Relaxed point defects in Sn2MgO5 (Cmcm)

Each is one defect in a periodic cell, named by the atoms that it adds and removes. Nearby atoms may have rearranged, and its site needn't be the most stable one. Unless it was free, the lattice is the bulk crystal's, which may come from another functional.

One O vacancy (Mg10O49Sn20, charge +1, atomic moments summing to 0.7 μB), loosely relaxed in r2SCAN:
79
Lattice="0 0 -10.2142 0 10.3188 0 9.8542 5.1594 0" pbc="T T T"
Sn 0.001 1.423 -9.608
O 1.971 2.015 -9.579
O 7.885 7.175 -9.581
Sn 1.97 6.581 -9.527
Sn 5.907 6.55 -9.538
O 0.001 7.195 -9.537
O 3.942 7.173 -9.542
Sn 3.949 11.71 -9.537
Sn 7.885 11.74 -9.527
O 5.914 12.332 -9.542
O 0 9.83 -9.053
O 2.01 4.649 -9.029
O 5.923 4.624 -9.033
O 3.932 9.784 -9.032
O 7.844 9.809 -9.03
O 3.934 2.328 -7.66
O 0 2.408 -7.744
Mg 2.016 3.245 -7.69
Mg 5.913 3.212 -7.667
O 5.921 7.486 -7.661
Mg 0.001 8.405 -7.656
Mg 3.943 8.371 -7.667
Mg 7.839 8.405 -7.691
O 1.961 7.502 -7.646
O 7.895 12.662 -7.646
O 1.88 4.598 -6.273
O 5.891 4.596 -6.284
O 3.966 9.756 -6.284
O 7.975 9.757 -6.273
O 0 9.867 -6.212
Sn 0.001 1.486 -5.957
O 1.967 1.975 -5.777
Sn 1.954 6.545 -5.785
Sn 5.9 6.528 -5.802
O 3.934 7.13 -5.766
O 7.888 7.134 -5.775
Sn 3.956 11.688 -5.802
Sn 7.901 11.704 -5.785
O 5.922 12.288 -5.768
O 0 7.237 -5.747
O 3.94 3.134 -4.458
O 5.915 8.293 -4.456
O 0.001 2.929 -4.388
Sn 1.982 3.735 -4.421
Sn 5.916 3.743 -4.421
O 1.98 8.283 -4.431
Sn 0.001 8.93 -4.357
Sn 3.939 8.904 -4.42
Sn 7.873 8.895 -4.421
O 7.875 13.442 -4.429
O 1.936 5.663 -3.925
O 5.953 5.682 -3.934
O 3.902 10.843 -3.934
O 7.92 10.822 -3.926
Mg 1.988 7.082 -2.556
Mg 5.899 7.084 -2.555
O 3.947 7.971 -2.551
Mg 3.957 12.244 -2.555
Mg 7.868 12.241 -2.556
O 5.908 13.13 -2.551
Mg 0.001 2.109 -2.455
O 1.967 2.829 -2.542
O 0.001 7.921 -2.516
O 7.889 7.988 -2.543
O 0.002 0.531 -1.293
O 1.974 5.71 -1.171
O 5.898 5.692 -1.182
O 3.959 10.853 -1.182
O 7.884 10.87 -1.172
O 0 3.191 -0.664
O 3.951 3.151 -0.665
Sn 2.004 3.789 -0.67
Sn 5.916 3.762 -0.683
O 1.971 8.33 -0.655
O 5.904 8.31 -0.667
Sn 0.001 8.919 -0.691
Sn 3.94 8.924 -0.683
Sn 7.851 8.949 -0.671
O 7.885 13.489 -0.655

One Sn vacancy (Mg10O50Sn19, charge -4), loosely relaxed in r2SCAN:
79
Lattice="0 0 -10.2142 0 10.3188 0 9.8542 5.1594 0" pbc="T T T"
O 2.027 2.097 -9.558
Sn 1.965 6.554 -9.561
O 7.823 7.258 -9.552
Sn 7.885 11.711 -9.56
Sn 5.957 6.6 -9.542
O 3.958 7.176 -9.526
Sn 3.893 11.759 -9.544
O 9.853 12.207 -9.531
O 5.892 12.333 -9.524
O 5.888 4.65 -9.029
O 1.931 4.655 -9.016
O 3.966 9.81 -9.031
O 7.922 9.813 -9.014
O 0.023 9.719 -8.909
Mg 1.851 3.176 -7.73
Mg 5.917 3.218 -7.672
Mg 8.003 8.334 -7.729
Mg 3.932 8.378 -7.673
O 7.853 12.632 -7.65
O 3.974 2.334 -7.621
O 2.001 7.471 -7.649
O 5.874 7.493 -7.619
Mg 0.001 8.337 -7.645
O 0 2.586 -7.408
O 2.067 4.586 -6.279
O 5.938 4.617 -6.279
O 7.785 9.746 -6.279
O 3.91 9.777 -6.28
O 9.843 14.86 -6.228
Sn 0.001 1.371 -5.892
Sn 1.957 6.522 -5.794
Sn 5.896 6.564 -5.783
O -0.001 7.092 -5.789
Sn 3.957 11.724 -5.783
Sn 7.895 11.683 -5.795
O 2.011 1.956 -5.695
O 3.919 7.146 -5.745
O 7.844 7.112 -5.692
O 5.933 12.307 -5.748
O 1.953 8.319 -4.453
O 7.898 13.479 -4.452
O 3.982 3.165 -4.444
Sn 1.971 3.722 -4.414
Sn 5.938 3.753 -4.416
O 5.871 8.324 -4.448
O 9.853 8.375 -4.383
Sn 3.915 8.911 -4.418
Sn 7.881 8.883 -4.415
Sn 9.853 14.14 -4.313
O 0.022 0.631 -4.029
O 1.963 5.68 -3.929
O 5.847 5.689 -3.92
O 4.01 10.848 -3.921
O 7.889 10.842 -3.93
O 2.069 2.775 -2.586
O -0.001 7.912 -2.556
O 7.782 7.939 -2.587
O 3.894 7.975 -2.565
O 5.961 13.134 -2.563
Mg 1.912 7.074 -2.519
Mg 5.889 7.115 -2.543
Mg 9.851 7.144 -2.541
Mg 7.941 12.231 -2.517
Mg 3.966 12.275 -2.544
O 9.797 5.552 -1.562
O 2.12 5.654 -1.179
O 5.902 5.696 -1.186
O 7.733 10.811 -1.178
O 3.944 10.855 -1.188
O -0.001 3.472 -1.113
O 3.988 3.191 -0.735
Sn 5.93 3.768 -0.675
O 1.966 8.297 -0.654
O 5.865 8.351 -0.734
Sn 3.923 8.927 -0.676
Sn 1.921 3.691 -0.648
Sn 7.932 8.848 -0.646
O 7.886 13.453 -0.643
Sn 9.851 14.314 -0.516

One Sn vacancy (Mg10O50Sn19, charge -3, atomic moments summing to 0.9 μB), loosely relaxed in r2SCAN:
79
Lattice="0 0 -10.2142 0 10.3188 0 9.8542 5.1594 0" pbc="T T T"
O 2.019 2.104 -9.565
Sn 1.985 6.554 -9.559
O 7.833 7.262 -9.561
Sn 7.866 11.712 -9.559
O 9.853 12.237 -9.58
Sn 5.967 6.59 -9.537
O 3.967 7.18 -9.522
Sn 3.884 11.749 -9.538
O 5.884 12.337 -9.521
O 0.025 9.77 -9.072
O 5.884 4.646 -9.027
O 1.906 4.661 -9.009
O 3.971 9.805 -9.028
O 7.947 9.82 -9.009
Mg 1.832 3.164 -7.731
Mg 5.904 3.219 -7.671
O 1.975 7.488 -7.662
Mg 8.02 8.323 -7.731
Mg 3.946 8.379 -7.671
O 7.879 12.65 -7.663
Mg 9.853 13.578 -7.697
O 3.954 2.332 -7.613
O 5.896 7.491 -7.613
O 9.853 7.717 -7.365
O 2.052 4.577 -6.282
O 5.95 4.613 -6.278
O 7.799 9.737 -6.283
O 3.899 9.773 -6.279
O 9.848 14.921 -6.247
Sn 0 1.402 -5.79
Sn 1.959 6.515 -5.813
Sn 5.897 6.556 -5.781
O 3.915 7.144 -5.756
Sn 3.955 11.716 -5.781
Sn 7.892 11.675 -5.814
O 5.937 12.304 -5.758
O 9.853 12.292 -5.794
O 2.006 1.94 -5.634
O 7.848 7.098 -5.633
O 5.869 8.321 -4.45
O 3.983 3.163 -4.447
Sn 1.984 3.729 -4.411
Sn 5.934 3.756 -4.419
O 1.954 8.303 -4.448
O 9.852 8.335 -4.376
Sn 0 8.919 -4.397
Sn 3.919 8.917 -4.42
Sn 7.866 8.89 -4.411
O 7.898 13.463 -4.448
O 0.008 0.537 -3.892
O 1.931 5.683 -3.938
O 5.831 5.687 -3.919
O 4.024 10.848 -3.919
O 7.92 10.845 -3.939
O 2.056 2.778 -2.582
O 7.794 7.94 -2.583
O 3.904 7.979 -2.568
O 5.952 13.139 -2.566
Mg 1.961 7.063 -2.531
Mg 5.89 7.114 -2.546
Mg 9.852 7.217 -2.538
Mg 7.892 12.222 -2.529
Mg 3.963 12.275 -2.546
O 9.853 13.124 -2.528
O 9.809 5.599 -1.452
O 2.125 5.657 -1.177
O 5.917 5.701 -1.188
O 7.728 10.814 -1.177
O 3.929 10.861 -1.189
O -0.001 3.474 -1.095
O 3.978 3.19 -0.729
Sn 5.914 3.778 -0.673
O 1.989 8.29 -0.681
O 5.874 8.348 -0.728
Sn 3.94 8.938 -0.675
O 7.866 13.449 -0.671
Sn 1.926 3.701 -0.641
Sn 7.926 8.858 -0.641
Sn 0.001 8.954 -0.598

One interstitial O atom (Mg10O51Sn20, charge -2), loosely relaxed in r2SCAN:
81
Lattice="0 0 -10.2142 0 10.3188 0 9.8542 5.1594 0" pbc="T T T"
O 3.982 7.085 -9.682
O 2.101 2.336 -9.641
Sn 6.001 6.491 -9.575
Sn 1.942 6.627 -9.581
O 5.696 12.286 -9.641
O 7.95 7.168 -9.523
Sn 7.777 11.714 -9.535
O 9.818 12.369 -9.545
Sn 0.245 1.297 -9.439
Sn 3.652 11.377 -9.257
O 5.732 4.584 -9.063
O 2.011 4.745 -9.055
O 9.242 14.958 -9.101
O 4.503 9.595 -9.044
O 7.925 9.784 -9.025
O 1.879 10.472 -8.567
Mg 0.698 9.002 -7.879
Mg 5.795 3.164 -7.715
Mg 2.005 3.298 -7.724
O 5.927 7.384 -7.66
O 2.097 7.541 -7.668
Mg 7.915 8.342 -7.691
O 7.597 12.514 -7.675
O 3.906 2.263 -7.564
O 0.061 2.381 -7.64
Mg 4.061 8.324 -7.643
O 5.846 4.533 -6.283
O 2.006 4.625 -6.294
O 3.969 9.748 -6.253
O 7.83 9.741 -6.295
O 0.048 9.815 -6.275
Sn 0.014 1.426 -5.776
Sn 5.927 6.467 -5.796
Sn 1.961 6.56 -5.811
O 7.878 7.117 -5.791
Sn 7.88 11.699 -5.839
O 1.973 1.982 -5.676
O 0.004 7.128 -5.731
O 3.96 7.122 -5.735
Sn 3.917 11.677 -5.698
O 5.879 12.231 -5.634
O 1.964 8.319 -4.45
O 9.84 8.349 -4.542
O 7.882 13.465 -4.503
Sn 9.826 14.069 -4.451
O 3.915 3.129 -4.399
Sn 5.896 3.681 -4.406
Sn 1.962 3.765 -4.423
O 5.926 8.258 -4.414
Sn 3.959 8.866 -4.405
Sn 7.881 8.906 -4.431
O 7.933 10.84 -3.955
O 5.931 5.632 -3.931
O 1.984 5.706 -3.942
O 9.781 5.686 -3.916
O 3.908 10.788 -3.844
O 1.855 2.812 -2.611
Mg 1.921 7.141 -2.579
O 3.928 7.928 -2.551
O 7.951 7.951 -2.581
Mg 7.863 12.2 -2.551
O 5.949 13.018 -2.598
O 9.82 13.166 -2.557
Mg 0.013 1.896 -2.498
Mg 6.001 7.03 -2.55
Mg 3.864 12.236 -2.476
O 3.898 3.485 -1.157
O 6.159 5.61 -1.2
O 1.764 5.771 -1.227
O 7.836 10.795 -1.18
O 0.246 0.504 -1.134
O 3.719 10.828 -1.045
Sn 1.97 3.858 -0.76
O 5.977 8.228 -0.782
O 0.028 3.135 -0.661
Sn 5.82 3.679 -0.706
Sn 4.009 8.868 -0.687
O 7.799 13.375 -0.71
Sn 9.746 14.071 -0.659
O 1.961 8.357 -0.614
Sn 7.94 8.871 -0.647

One interstitial O atom (Mg10O51Sn20, charge -1, atomic moments summing to 0.9 μB), loosely relaxed in r2SCAN:
81
Lattice="0 0 -10.2142 0 10.3188 0 9.8542 5.1594 0" pbc="T T T"
O 3.983 7.156 -9.552
Sn 7.901 11.723 -9.551
O 5.922 12.314 -9.557
O 1.988 2.066 -9.54
Sn 5.968 6.548 -9.533
Sn 2.003 6.565 -9.548
O 0.025 7.209 -9.549
O 7.914 7.224 -9.545
Sn 3.935 11.708 -9.534
Sn 0.025 1.273 -9.448
O 8.818 4.652 -9.057
O 1.955 4.646 -9.026
O 5.83 4.615 -9.046
O 1.086 9.814 -9.047
O 4.072 9.776 -9.045
O 7.932 9.803 -9.028
Mg 0.026 8.539 -7.77
O 3.959 2.327 -7.657
Mg 1.98 3.22 -7.673
Mg 5.947 3.214 -7.674
O 2.006 7.462 -7.658
O 5.948 7.483 -7.656
Mg 3.957 8.373 -7.673
Mg 7.92 8.379 -7.673
O 7.894 12.618 -7.66
O 0.021 2.312 -7.638
O 1.978 4.61 -6.284
O 5.949 4.613 -6.29
O 0.011 9.78 -6.262
O 3.953 9.774 -6.291
O 7.929 9.766 -6.284
Sn 0.024 1.39 -5.767
O 1.992 1.992 -5.756
Sn 5.938 6.548 -5.795
Sn 1.984 6.551 -5.8
O 3.965 7.152 -5.773
Sn 3.964 11.71 -5.797
Sn 7.917 11.708 -5.802
O 5.938 12.311 -5.771
O 0.023 7.154 -5.726
O 7.91 7.15 -5.749
O 3.962 3.154 -4.47
O 5.938 8.313 -4.468
O 0.025 3.153 -4.434
Sn 5.933 3.75 -4.429
Sn 1.995 3.759 -4.421
O 2.001 8.311 -4.445
Sn 0.024 8.907 -4.403
Sn 3.967 8.911 -4.429
Sn 7.907 8.917 -4.42
O 7.901 13.469 -4.435
O 0.032 0.529 -3.906
O 2.003 5.694 -3.931
O 5.923 5.687 -3.932
O 3.977 10.849 -3.934
O 7.895 10.852 -3.933
O 2.002 2.815 -2.562
Mg 5.949 7.092 -2.553
O 3.996 7.972 -2.572
O 7.9 7.971 -2.563
Mg 3.95 12.251 -2.555
Mg 7.917 12.252 -2.55
O 5.899 13.131 -2.572
Mg 0.026 1.926 -2.518
Mg 1.985 7.094 -2.547
O 0.026 7.993 -2.537
O 1.999 5.663 -1.188
O 6 5.683 -1.183
O 3.899 10.845 -1.185
O 7.916 10.822 -1.191
O 0.029 0.526 -1.147
O 7.879 13.392 -0.755
O 0.023 3.132 -0.691
O 3.96 3.147 -0.672
Sn 1.976 3.741 -0.665
Sn 5.935 3.745 -0.69
O 2.019 8.234 -0.75
O 5.938 8.305 -0.68
Sn 3.964 8.909 -0.688
Sn 7.924 8.902 -0.668
Sn 0.022 8.935 -0.598

One interstitial Sn atom (Mg10O50Sn21, charge +4), loosely relaxed in r2SCAN:
81
Lattice="0 0 -10.2142 0 10.3188 0 9.8542 5.1594 0" pbc="T T T"
O 7.869 7.115 -9.677
O 5.926 12.274 -9.678
Sn 5.917 6.495 -9.571
Sn 9.804 6.591 -9.55
Sn 7.876 11.654 -9.571
Sn 3.99 11.752 -9.552
Sn 1.97 6.54 -9.547
O 3.942 7.141 -9.497
O 9.852 12.299 -9.496
O 1.969 4.555 -9.15
O 5.972 4.573 -9.071
O 7.819 9.732 -9.07
O 0.197 9.737 -8.968
O 3.743 9.738 -8.967
O 1.971 1.432 -8.934
Sn 1.969 9.924 -7.837
O 4.047 2.355 -7.684
Mg 5.933 3.237 -7.657
Mg 1.97 3.257 -7.673
O 6.004 7.431 -7.685
O 9.748 7.516 -7.684
O 1.97 7.752 -7.707
Mg 4.199 8.225 -7.676
Mg 7.862 8.397 -7.656
O 7.79 12.59 -7.685
Mg 9.595 13.384 -7.675
O 1.97 4.715 -6.365
O 0.417 9.883 -6.446
O 3.522 9.884 -6.445
O 5.959 4.615 -6.283
O 7.838 9.775 -6.282
O 1.97 2.068 -5.874
O 3.95 7.243 -5.855
O 9.845 12.403 -5.855
Sn 5.935 6.533 -5.779
Sn 1.97 6.613 -5.799
Sn 9.836 6.664 -5.787
Sn 7.859 11.694 -5.778
Sn 3.959 11.823 -5.786
O 7.877 7.161 -5.718
O 5.918 12.32 -5.718
O 0.01 3.174 -4.466
O 3.93 3.174 -4.466
Sn 1.971 3.809 -4.488
O 1.97 8.325 -4.479
O 5.882 8.346 -4.502
O 7.913 13.506 -4.501
Sn 5.923 3.771 -4.412
Sn 0.012 8.909 -4.435
Sn 3.929 8.909 -4.435
Sn 7.872 8.93 -4.411
O 1.97 5.723 -3.968
O 9.815 5.673 -4.016
O 3.981 10.832 -4.016
O 5.858 5.701 -3.929
O 7.935 10.861 -3.929
Mg 0 1.886 -2.576
O 1.97 2.831 -2.627
Mg 1.971 7.132 -2.621
Mg 5.89 7.074 -2.555
O 0.032 7.985 -2.582
O 3.909 7.985 -2.582
O 7.891 7.955 -2.558
Mg 3.941 12.205 -2.577
Mg 7.906 12.233 -2.555
O 5.904 13.114 -2.558
O 5.804 5.655 -1.208
O 1.971 5.806 -1.231
O 7.994 10.814 -1.208
O 0.038 0.497 -1.14
O 3.903 10.816 -1.14
Sn 1.97 3.893 -0.881
Sn 5.915 3.728 -0.714
O 5.877 8.299 -0.653
Sn 0.01 8.873 -0.721
Sn 3.931 8.873 -0.722
Sn 7.88 8.889 -0.713
O 7.918 13.459 -0.653
O 0.103 3.09 -0.624
O 3.836 3.091 -0.625
O 1.97 8.325 -0.589

One interstitial Sn atom (Mg10O50Sn21, charge +2), loosely relaxed in r2SCAN:
81
Lattice="0 0 -10.2142 0 10.3188 0 9.8542 5.1594 0" pbc="T T T"
O 1.97 2.038 -9.597
Sn 5.932 6.522 -9.579
Sn 1.97 6.591 -9.563
Sn 9.835 6.617 -9.599
O 7.881 7.156 -9.622
Sn 7.862 11.679 -9.581
Sn 3.96 11.778 -9.601
O 5.914 12.315 -9.626
O 3.957 7.175 -9.518
O 9.837 12.334 -9.518
O 5.95 4.6 -9.078
O 1.97 4.668 -9.055
O 7.842 9.759 -9.076
O 0.07 9.786 -9.03
O 3.866 9.787 -9.028
O 3.96 2.336 -7.691
Mg 5.901 3.219 -7.693
Mg 1.97 3.259 -7.688
O 6.006 7.437 -7.689
O 9.837 7.495 -7.69
O 1.973 7.752 -7.69
Mg 4.208 8.271 -7.689
Mg 7.894 8.378 -7.691
Sn 1.97 10.028 -7.692
O 7.787 12.596 -7.692
Mg 9.584 13.431 -7.69
O 0.041 9.784 -6.352
O 3.9 9.784 -6.351
O 5.953 4.597 -6.306
O 1.97 4.668 -6.323
O 7.843 9.757 -6.304
O 3.959 7.171 -5.861
O 9.837 12.33 -5.865
O 1.97 2.045 -5.783
Sn 5.933 6.518 -5.801
Sn 1.97 6.592 -5.818
Sn 9.838 6.615 -5.782
O 7.883 7.153 -5.752
Sn 7.862 11.679 -5.802
Sn 3.958 11.777 -5.782
O 5.913 12.314 -5.753
O 0 3.171 -4.463
O 3.942 3.173 -4.464
O 1.97 8.345 -4.544
O 5.895 8.302 -4.476
O 7.9 13.464 -4.476
Sn 1.972 3.804 -4.441
Sn 5.925 3.756 -4.435
Sn 3.949 8.914 -4.444
Sn 7.87 8.915 -4.433
Sn 9.846 14.075 -4.446
O 0.005 0.528 -3.97
O 1.97 5.736 -3.964
O 3.935 10.846 -3.971
O 5.895 5.685 -3.944
O 7.901 10.845 -3.946
Mg 0.007 1.941 -2.583
O 1.97 2.85 -2.581
Mg 1.97 7.104 -2.583
Mg 5.905 7.086 -2.583
O 0.033 7.986 -2.584
O 3.908 7.986 -2.583
O 7.87 7.966 -2.581
Mg 7.89 12.247 -2.586
Mg 3.934 12.26 -2.585
O 5.925 13.125 -2.583
O 1.97 5.737 -1.202
O 5.892 5.687 -1.22
O 9.843 5.688 -1.196
O 3.954 10.848 -1.197
O 7.905 10.847 -1.223
O 0 3.173 -0.698
O 3.939 3.173 -0.7
Sn 1.97 3.807 -0.723
Sn 5.924 3.756 -0.733
O 5.892 8.308 -0.682
Sn 3.945 8.918 -0.724
Sn 7.869 8.918 -0.731
O 7.902 13.467 -0.685
Sn 9.848 14.076 -0.724
O 1.97 8.342 -0.633

One interstitial Sn atom (Mg10O50Sn21, charge +3, atomic moments summing to 0.8 μB), loosely relaxed in r2SCAN:
81
Lattice="0 0 -10.2142 0 10.3188 0 9.8542 5.1594 0" pbc="T T T"
O 1.97 2.024 -9.565
Sn 5.934 6.526 -9.579
Sn 1.971 6.58 -9.578
Sn 9.836 6.635 -9.603
O 7.884 7.155 -9.62
Sn 7.861 11.687 -9.578
Sn 3.958 11.797 -9.602
O 5.912 12.316 -9.62
O 3.95 7.19 -9.516
O 9.846 12.349 -9.515
O 5.945 4.605 -9.074
O 1.969 4.662 -9.062
O 7.848 9.765 -9.076
O 0.235 9.803 -8.997
O 3.703 9.804 -8.998
O 3.958 2.328 -7.689
Mg 5.901 3.225 -7.69
Mg 1.97 3.265 -7.688
O 6 7.451 -7.692
O 9.838 7.486 -7.69
O 1.971 7.773 -7.692
Mg 4.2 8.25 -7.691
Mg 7.894 8.384 -7.692
Sn 1.97 9.937 -7.688
O 7.794 12.609 -7.69
Mg 9.594 13.408 -7.69
O 0.234 9.803 -6.384
O 3.706 9.804 -6.385
O 5.947 4.604 -6.304
O 1.971 4.664 -6.314
O 7.849 9.763 -6.306
O 3.949 7.19 -5.867
O 9.844 12.348 -5.867
O 1.971 2.024 -5.813
Sn 5.934 6.527 -5.805
Sn 1.97 6.584 -5.805
Sn 9.839 6.634 -5.777
O 7.885 7.155 -5.76
Sn 7.86 11.685 -5.802
Sn 3.957 11.794 -5.777
O 5.911 12.315 -5.758
O 0.001 3.165 -4.46
O 3.939 3.166 -4.459
O 1.97 8.325 -4.509
O 5.883 8.325 -4.516
O 7.911 13.484 -4.514
Sn 1.97 3.795 -4.428
Sn 5.929 3.763 -4.433
Sn 0.005 8.905 -4.438
Sn 3.936 8.907 -4.438
Sn 7.864 8.925 -4.435
O 1.97 5.725 -3.96
O 5.883 5.695 -3.951
O 9.82 5.674 -3.988
O 3.974 10.834 -3.987
O 7.911 10.855 -3.948
O 1.97 2.821 -2.581
Mg 1.971 7.09 -2.584
Mg 5.903 7.086 -2.585
Mg 9.842 7.086 -2.583
O 0.023 7.978 -2.584
O 3.918 7.979 -2.585
O 7.851 7.975 -2.584
Mg 3.953 12.247 -2.582
Mg 7.891 12.246 -2.583
O 5.943 13.134 -2.581
O 1.971 5.725 -1.209
O 5.884 5.696 -1.219
O 9.821 5.674 -1.178
O 3.975 10.835 -1.177
O 7.913 10.855 -1.217
O 0.002 3.165 -0.706
O 3.939 3.167 -0.705
Sn 1.97 3.797 -0.736
Sn 5.929 3.767 -0.731
O 1.97 8.324 -0.659
O 5.884 8.326 -0.65
Sn 0.003 8.904 -0.73
Sn 3.937 8.905 -0.731
Sn 7.866 8.923 -0.732
O 7.91 13.485 -0.65

O in place of one Mg atom (Mg9O51Sn20, charge +2), loosely relaxed in r2SCAN:
80
Lattice="0 0 -10.2142 0 10.3188 0 9.8542 5.1594 0" pbc="T T T"
O 0 7.119 -9.699
O 3.946 7.158 -9.589
O 5.91 12.318 -9.584
Sn 0.001 1.568 -9.542
O 1.972 1.997 -9.544
Sn 1.962 6.554 -9.515
Sn 5.905 6.556 -9.536
O 7.883 7.155 -9.544
Sn 3.95 11.714 -9.535
Sn 7.893 11.71 -9.516
O 1.939 4.609 -9.057
O 7.916 9.767 -9.055
O 5.902 4.625 -9.038
O 3.952 9.786 -9.032
O 0.007 9.803 -8.799
O 3.943 2.332 -7.662
O -0.001 2.375 -7.662
Mg 2.03 3.245 -7.663
Mg 5.875 3.218 -7.661
O 2.121 7.417 -7.661
O 5.907 7.491 -7.663
Mg 3.977 8.378 -7.664
Mg 7.823 8.403 -7.662
O 0.007 9.031 -7.661
O 7.736 12.579 -7.666
O 0.049 9.803 -6.526
O 1.939 4.61 -6.269
O 5.902 4.625 -6.289
O 3.948 9.784 -6.288
O 7.914 9.768 -6.27
O 1.971 2 -5.779
Sn 1.957 6.553 -5.81
Sn 5.903 6.556 -5.791
Sn 9.853 6.73 -5.782
O 7.881 7.155 -5.782
Sn 3.949 11.716 -5.788
Sn 7.888 11.713 -5.811
O 3.942 7.158 -5.737
O 5.907 12.32 -5.737
O 9.85 12.283 -5.631
O 1.974 8.339 -4.477
O 7.879 13.505 -4.48
O 3.936 3.142 -4.444
Sn 1.992 3.776 -4.399
Sn 5.904 3.751 -4.426
O 5.914 8.3 -4.444
O 9.852 8.304 -4.405
Sn 3.949 8.913 -4.424
Sn 7.857 8.938 -4.399
Sn 9.853 13.94 -4.397
O 9.853 5.592 -4.101
O 2.016 5.702 -3.934
O 5.915 5.684 -3.926
O 3.928 10.843 -3.928
O 7.828 10.866 -3.931
O 1.958 2.788 -2.556
Mg 9.853 7.018 -2.555
Mg 2.032 7.074 -2.555
Mg 5.894 7.095 -2.554
O 0 7.912 -2.555
O 3.933 7.983 -2.554
O 7.893 7.951 -2.556
Mg 3.955 12.25 -2.556
Mg 7.821 12.24 -2.555
O 5.919 13.143 -2.556
O 2.024 5.702 -1.178
O 5.922 5.681 -1.186
O 3.937 10.843 -1.185
O 7.833 10.864 -1.182
O 0.001 0.432 -1.01
O -0.001 3.142 -0.706
O 3.939 3.14 -0.664
Sn 1.994 3.775 -0.711
Sn 5.906 3.751 -0.685
O 5.916 8.3 -0.668
Sn 0 8.78 -0.71
Sn 3.951 8.913 -0.682
Sn 7.859 8.937 -0.71
O 1.975 8.344 -0.632
O 7.88 13.5 -0.632

O in place of one Mg atom (Mg9O51Sn20, charge -2), loosely relaxed in r2SCAN:
80
Lattice="0 0 -10.2142 0 10.3188 0 9.8542 5.1594 0" pbc="T T T"
O 0.055 7.049 -9.902
O 5.962 12.437 -9.677
Sn 5.938 6.616 -9.566
O 3.993 7.231 -9.622
O 7.898 7.224 -9.556
Sn 2 6.599 -9.524
Sn 9.843 6.568 -9.483
Sn 4.014 11.774 -9.511
O 1.996 1.988 -9.441
Sn 7.968 11.866 -9.417
O 9.269 14.878 -9.209
O 5.699 4.711 -9.092
O 1.938 4.643 -9.033
O 4.03 9.834 -9.019
O 8.047 9.846 -9.015
O 8.389 13.917 -8.444
Mg 6.064 3.339 -7.77
Mg 1.996 3.227 -7.655
O 2.195 7.399 -7.679
O 5.957 7.502 -7.653
Mg 3.998 8.4 -7.657
Mg 7.916 8.431 -7.655
O 4.06 2.368 -7.629
O 9.836 7.483 -7.642
O 7.312 12.13 -7.514
O 1.936 4.634 -6.296
O 5.951 4.59 -6.275
O 0.158 9.833 -6.308
O 4.079 9.8 -6.278
O 7.966 9.707 -6.195
O 2 2.032 -5.812
Sn 5.938 6.535 -5.782
Sn 1.963 6.585 -5.836
Sn 3.971 11.734 -5.766
Sn 0.034 1.377 -5.739
O 7.901 7.114 -5.702
O 3.996 7.16 -5.73
Sn 7.88 11.653 -5.69
O 9.842 12.222 -5.617
O 5.894 12.208 -5.367
O 2.023 8.31 -4.501
Sn 0.031 8.891 -4.53
O 0.042 3.114 -4.409
O 3.912 3.197 -4.443
Sn 5.916 3.743 -4.402
Sn 1.977 3.793 -4.432
O 5.946 8.316 -4.384
Sn 3.969 8.928 -4.431
Sn 7.927 8.877 -4.367
O 7.901 13.478 -4.389
O 9.832 5.646 -3.858
O 2.038 5.714 -3.947
O 5.908 5.687 -3.917
O 3.768 10.847 -3.91
O 7.93 10.797 -3.826
Mg 2.028 7.103 -2.577
Mg 5.943 7.136 -2.562
O 0.111 7.957 -2.63
Mg 3.912 12.276 -2.558
O 5.821 13.156 -2.554
Mg 0.061 1.907 -2.502
O 1.973 2.854 -2.538
O 3.964 8.017 -2.543
O 7.945 7.978 -2.497
Mg 7.88 12.275 -2.545
O 2.14 5.721 -1.18
O 6.022 5.748 -1.207
O 3.963 10.904 -1.163
O 0.265 0.522 -1.07
O 7.804 10.942 -1.11
O 7.884 13.569 -0.949
Sn 0.006 8.862 -0.793
Sn 1.989 3.797 -0.667
Sn 5.926 3.808 -0.726
O 5.955 8.386 -0.679
Sn 3.971 8.975 -0.678
O 0.035 3.15 -0.642
O 3.925 3.18 -0.646
O 2.007 8.394 -0.624
Sn 7.927 9.023 -0.649
